Relaxed point defects in LuScPd (I41/amd)

Each is one defect in a periodic cell, named by the atoms that it adds and removes. Nearby atoms may have rearranged, and its site needn't be the most stable one. Unless it was free, the lattice is the bulk crystal's, which may come from another functional.

One interstitial H atom (HLu8Pd8Sc8), relaxed in r2SCAN with the lattice free:
25
Lattice="0 8.9204 0 -8.9303 8.9204 -0.0018 -22.3245 22.3011 6.4046" pbc="T T T"
Sc -4.461 8.913 0.003
Sc -4.461 13.373 0.003
Pd -6.076 11.143 0.49
Pd -2.868 11.143 0.49
Sc -8.939 11.143 0.771
Lu -7.263 8.373 1.583
Lu -10.584 13.938 1.612
Lu -7.263 13.913 1.583
Lu -10.584 17.268 1.612
Sc -13.362 15.603 2.416
Pd -13.401 18.458 2.704
Pd -13.401 21.669 2.704
Sc -15.624 20.063 3.205
H -15.624 24.523 3.205
Sc -20.089 28.984 3.204
Pd -17.846 18.458 3.707
Pd -17.846 21.669 3.707
Sc -17.885 24.523 3.995
Lu -20.663 22.859 4.798
Lu -23.984 26.214 4.827
Lu -20.663 26.188 4.798
Lu -23.984 31.753 4.827
Sc -22.309 28.984 5.64
Pd -28.38 28.984 5.921
Pd -25.171 28.984 5.92
